Relaxed crystal structures

Fe2CoSn3 (Cmmm), relaxed in r2SCAN:
{"group": "Cmmm", "cell": {"a": 5.29, "b": 9.184, "c": 4.507}, "sites": [["Fe", "4e", 0.25, 0.25, 0], ["Co", "2a", 0, 0, 0], ["Sn", "2b", 0.5, 0, 0], ["Sn", "4j", 0, 0.1674, 0.5]]}
